Relaxed structures: P6/mmm TiB2(0001) on Pmn21 Cu2MgSiS4(010)

12 cells of TiB2(0001) on 2 of Cu2MgSiS4(010), with [11-20] along [001]; the film is strained by +1.7% and −4.5% in the plane and +0.6% along its normal. The learned potential PET-MAD placed the film on the substrate, for up to three pairs of terminations. DFT then relaxed up to 6 Å on each side of the interface, with the rest of the substrate held and the rest of the film rigid, and the same atoms of each slab alone.

The interface (96 B, 24 Cu, 12 Mg, 48 S, 12 Si and 48 Ti atoms), relaxed in r2SCAN+rVV10:
240
Lattice="6.1539 0 0 0 15.0136 0 0 0 43.2" pbc="T T F"
S 0.742 1.722 6.503
S 0.742 5.784 6.505
S 0.742 9.229 6.503
S 0.742 13.29 6.505
Cu 2.822 1.859 7.221
Cu 2.821 5.642 7.226
Cu 2.822 9.366 7.221
Cu 2.821 13.149 7.226
S 4.043 7.505 7.411
S 4.043 15.012 7.411
Si 0.052 0 7.539
Si 0.052 7.506 7.539
Mg 0.133 3.753 7.735
Mg 0.133 11.259 7.735
S 3.796 3.752 7.888
S 3.796 11.258 7.888
S 0.677 0.004 9.616
S 0.677 7.51 9.616
Mg 3.14 0.002 9.714
Mg 3.14 7.508 9.714
Si 3.122 3.755 9.926
Si 3.122 11.262 9.926
S 0.988 3.755 10.029
S 0.988 11.262 10.029
Cu 0.01 1.832 10.794
Cu 0.008 5.68 10.791
Cu 0.01 9.339 10.794
Cu 0.008 13.187 10.791
S 3.891 2.024 10.921
S 3.89 5.487 10.919
S 3.891 9.531 10.921
S 3.89 12.994 10.919
S 0.801 1.72 12.964
S 0.801 5.787 12.964
S 0.801 9.226 12.964
S 0.801 13.294 12.964
Cu 3.069 1.895 13.067
Cu 3.069 5.612 13.067
Cu 3.069 9.402 13.067
Cu 3.069 13.119 13.067
S 4.064 0 13.881
S 4.064 7.507 13.881
Si 0.047 0 13.988
Si 0.047 7.507 13.988
Mg 0.06 3.753 14.132
Mg 0.06 11.26 14.132
S 3.762 3.753 14.227
S 3.762 11.26 14.227
S 0.685 0 16.028
S 0.685 7.507 16.028
Mg 3.137 0 16.123
Mg 3.137 7.507 16.123
Si 3.124 3.753 16.267
Si 3.124 11.26 16.267
S 0.987 3.753 16.373
S 0.987 11.26 16.373
Cu 6.146 1.858 17.188
Cu 6.146 5.648 17.188
Cu 6.146 9.365 17.188
Cu 6.146 13.155 17.188
S 3.878 2.034 17.29
S 3.878 5.473 17.29
S 3.878 9.54 17.29
S 3.878 12.98 17.29
S 0.915 1.585 19.244
S 0.853 5.904 19.205
Cu 3.091 5.785 19.4
S 0.775 9.48 19.399
S 0.776 13.059 19.417
Cu 3.173 1.859 19.476
Cu 3.084 9.648 19.562
Cu 3.096 12.967 19.581
Mg 6.04 3.716 19.95
Si 0.122 7.626 20.195
S 4.138 7.65 20.157
Si 0.16 14.901 20.289
S 4.17 14.952 20.262
S 3.665 3.879 20.443
Mg 6.021 11.261 21.013
S 3.557 11.253 21.209
S 0.958 7.448 22.15
S 0.651 3.898 22.186
S 1.075 14.886 22.236
Si 2.718 3.247 22.311
Mg 3.319 6.92 22.296
Mg 3.464 0.533 22.536
Si 3.042 11.119 23.431
Cu 1.226 1.843 23.45
Cu 1.55 9.127 23.464
Cu 1.631 13.118 23.501
Cu 0.212 5.718 23.555
S 0.051 11.084 23.645
S 3.216 4.925 23.812
S 4.604 13.748 23.839
S 4.911 1.963 23.901
S 4.575 8.279 23.876
Ti 3.12 2.827 25.505
Ti 4.679 10.279 25.471
Ti 0.013 12.82 25.527
Ti 1.583 0.315 25.577
Ti 4.614 0.316 25.598
Ti 0.07 2.839 25.605
Ti 1.598 5.34 25.64
Ti 4.724 5.337 25.632
Ti 0.073 7.756 25.569
Ti 3.059 7.846 25.607
Ti 1.559 10.335 25.567
Ti 3.123 12.834 25.551
B 0.043 1.162 27.139
B 3.115 1.164 27.13
B 1.588 1.977 27.139
B 1.599 3.662 27.141
B 4.667 3.663 27.142
B 4.659 8.666 27.144
B 0.037 9.482 27.115
B 3.12 9.49 27.125
B 0.032 11.166 27.13
B 3.117 11.164 27.127
B 1.573 11.985 27.118
B 4.653 11.976 27.096
B 1.572 13.664 27.13
B 0.035 14.488 27.117
B 3.109 14.483 27.137
B 4.657 1.986 27.157
B 0.056 4.489 27.176
B 3.135 4.478 27.158
B 0.056 6.171 27.187
B 3.134 6.166 27.16
B 1.587 6.986 27.171
B 4.666 6.99 27.154
B 1.576 8.672 27.152
B 4.651 13.662 27.152
Ti 1.579 0.315 28.759
Ti 4.657 0.315 28.76
Ti 0.046 2.818 28.767
Ti 3.126 2.82 28.767
Ti 1.593 5.321 28.774
Ti 4.661 5.322 28.77
Ti 0.041 7.831 28.774
Ti 3.123 7.832 28.767
Ti 1.579 10.333 28.756
Ti 4.659 10.33 28.754
Ti 0.04 12.827 28.755
Ti 3.116 12.825 28.755
B 0.044 1.159 30.386
B 3.121 1.159 30.386
B 1.583 1.979 30.386
B 4.66 1.979 30.386
B 1.583 3.661 30.386
B 4.66 3.661 30.386
B 0.044 4.482 30.386
B 3.121 4.482 30.386
B 0.044 6.164 30.386
B 3.121 6.164 30.386
B 1.583 6.984 30.386
B 4.66 6.984 30.386
B 1.583 8.666 30.386
B 4.66 8.666 30.386
B 0.044 9.486 30.386
B 3.121 9.486 30.386
B 0.044 11.168 30.386
B 3.121 11.168 30.386
B 1.583 11.989 30.386
B 4.66 11.989 30.386
B 1.583 13.671 30.386
B 4.66 13.671 30.386
B 0.044 14.491 30.386
B 3.121 14.491 30.386
Ti 1.583 0.319 32.005
Ti 4.66 0.319 32.005
Ti 0.044 2.821 32.005
Ti 3.121 2.821 32.005
Ti 1.583 5.323 32.005
Ti 4.66 5.323 32.005
Ti 0.044 7.825 32.005
Ti 3.121 7.825 32.005
Ti 1.583 10.328 32.005
Ti 4.66 10.328 32.005
Ti 0.044 12.83 32.005
Ti 3.121 12.83 32.005
B 0.044 1.158 33.613
B 3.121 1.158 33.613
B 1.583 1.979 33.613
B 4.66 1.979 33.613
B 1.583 3.66 33.613
B 4.66 3.66 33.613
B 0.044 4.481 33.613
B 3.121 4.481 33.613
B 0.044 6.162 33.613
B 3.121 6.162 33.613
B 1.583 6.983 33.613
B 4.66 6.983 33.613
B 1.583 8.665 33.613
B 4.66 8.665 33.613
B 0.044 9.486 33.613
B 3.121 9.486 33.613
B 0.044 11.167 33.613
B 3.121 11.167 33.613
B 1.583 11.988 33.613
B 4.66 11.988 33.613
B 1.583 13.669 33.613
B 4.66 13.669 33.613
B 0.044 14.49 33.613
B 3.121 14.49 33.613
Ti 1.582 0.316 35.255
Ti 4.659 0.316 35.255
Ti 0.043 2.819 35.255
Ti 3.12 2.819 35.255
Ti 1.582 5.321 35.255
Ti 4.659 5.321 35.255
Ti 0.043 7.823 35.255
Ti 3.12 7.823 35.255
Ti 1.582 10.325 35.255
Ti 4.659 10.325 35.255
Ti 0.043 12.828 35.255
Ti 3.12 12.828 35.255
B 0.043 1.154 36.779
B 3.12 1.154 36.779
B 1.583 1.98 36.779
B 4.66 1.98 36.779
B 1.581 3.656 36.779
B 4.658 3.656 36.779
B 0.044 4.482 36.779
B 3.121 4.482 36.779
B 0.043 6.159 36.779
B 3.12 6.159 36.779
B 1.583 6.984 36.779
B 4.66 6.984 36.779
B 1.581 8.661 36.779
B 4.658 8.661 36.779
B 0.044 9.487 36.779
B 3.121 9.487 36.779
B 0.043 11.163 36.779
B 3.12 11.163 36.779
B 1.583 11.989 36.779
B 4.66 11.989 36.779
B 1.581 13.665 36.779
B 4.658 13.665 36.779
B 0.044 14.491 36.779
B 3.121 14.491 36.779

The strained slab of P6/mmm TiB2(0001) alone (96 B and 48 Ti atoms), relaxed in r2SCAN+rVV10:
144
Lattice="6.1539 0 0 0 15.0136 0 0 0 25.6" pbc="T T F"
Ti 1.584 0.318 7.216
Ti 4.661 0.318 7.216
Ti 0.046 2.82 7.216
Ti 3.123 2.82 7.216
Ti 1.584 5.322 7.216
Ti 4.661 5.322 7.216
Ti 0.046 7.824 7.216
Ti 3.123 7.824 7.216
Ti 1.584 10.327 7.216
Ti 4.661 10.327 7.216
Ti 0.046 12.829 7.216
Ti 3.123 12.829 7.216
B 0.046 1.159 8.767
B 3.123 1.159 8.767
B 1.584 1.978 8.767
B 4.661 1.978 8.767
B 1.584 3.661 8.767
B 4.661 3.661 8.767
B 0.046 4.481 8.767
B 3.123 4.481 8.767
B 0.046 6.164 8.767
B 3.123 6.164 8.767
B 1.584 6.983 8.767
B 4.661 6.983 8.767
B 1.584 8.666 8.767
B 4.661 8.666 8.767
B 0.046 9.485 8.767
B 3.123 9.485 8.767
B 0.046 11.168 8.767
B 3.123 11.168 8.767
B 1.584 11.987 8.767
B 4.661 11.987 8.767
B 1.584 13.671 8.767
B 4.661 13.671 8.767
B 0.046 14.49 8.767
B 3.123 14.49 8.767
Ti 1.584 0.318 10.395
Ti 4.661 0.318 10.394
Ti 0.046 2.82 10.394
Ti 3.123 2.82 10.394
Ti 1.584 5.322 10.394
Ti 4.661 5.322 10.394
Ti 0.046 7.824 10.395
Ti 3.123 7.824 10.395
Ti 1.584 10.327 10.394
Ti 4.661 10.327 10.394
Ti 0.046 12.829 10.394
Ti 3.123 12.829 10.395
B 0.046 1.159 12.018
B 3.123 1.159 12.018
B 1.584 1.979 12.018
B 4.661 1.979 12.018
B 1.584 3.661 12.018
B 4.661 3.661 12.018
B 0.046 4.481 12.018
B 3.123 4.481 12.018
B 0.046 6.163 12.018
B 3.123 6.163 12.018
B 1.584 6.983 12.018
B 4.661 6.983 12.018
B 1.584 8.665 12.018
B 4.661 8.665 12.018
B 0.046 9.486 12.018
B 3.123 9.486 12.018
B 0.046 11.168 12.018
B 3.123 11.168 12.018
B 1.584 11.988 12.018
B 4.661 11.988 12.018
B 1.584 13.67 12.018
B 4.661 13.67 12.018
B 0.046 14.49 12.018
B 3.123 14.49 12.018
Ti 1.584 0.318 13.637
Ti 4.661 0.318 13.637
Ti 0.046 2.82 13.637
Ti 3.123 2.82 13.637
Ti 1.584 5.323 13.637
Ti 4.661 5.323 13.637
Ti 0.046 7.825 13.637
Ti 3.123 7.825 13.637
Ti 1.584 10.327 13.637
Ti 4.661 10.327 13.637
Ti 0.046 12.829 13.637
Ti 3.123 12.829 13.637
B 0.046 1.157 15.245
B 3.123 1.157 15.245
B 1.584 1.978 15.245
B 4.661 1.978 15.245
B 1.584 3.659 15.245
B 4.661 3.659 15.245
B 0.046 4.481 15.245
B 3.123 4.481 15.245
B 0.046 6.162 15.245
B 3.123 6.162 15.245
B 1.584 6.983 15.245
B 4.661 6.983 15.245
B 1.584 8.664 15.245
B 4.661 8.664 15.245
B 0.046 9.485 15.245
B 3.123 9.485 15.245
B 0.046 11.166 15.245
B 3.123 11.166 15.245
B 1.584 11.987 15.245
B 4.661 11.987 15.245
B 1.584 13.669 15.245
B 4.661 13.669 15.245
B 0.046 14.49 15.245
B 3.123 14.49 15.245
Ti 1.583 0.316 16.887
Ti 4.66 0.316 16.887
Ti 0.045 2.818 16.887
Ti 3.122 2.818 16.887
Ti 1.583 5.32 16.887
Ti 4.66 5.32 16.887
Ti 0.045 7.822 16.887
Ti 3.122 7.822 16.887
Ti 1.583 10.325 16.887
Ti 4.66 10.325 16.887
Ti 0.045 12.827 16.887
Ti 3.122 12.827 16.887
B 0.044 1.153 18.411
B 3.121 1.153 18.411
B 1.584 1.979 18.411
B 4.661 1.979 18.411
B 1.583 3.656 18.411
B 4.66 3.656 18.411
B 0.046 4.481 18.411
B 3.123 4.481 18.411
B 0.044 6.158 18.411
B 3.121 6.158 18.411
B 1.584 6.984 18.411
B 4.661 6.984 18.411
B 1.583 8.66 18.411
B 4.66 8.66 18.411
B 0.046 9.486 18.411
B 3.123 9.486 18.411
B 0.044 11.163 18.411
B 3.121 11.163 18.411
B 1.584 11.988 18.411
B 4.661 11.988 18.411
B 1.583 13.665 18.411
B 4.66 13.665 18.411
B 0.046 14.491 18.411
B 3.123 14.491 18.411
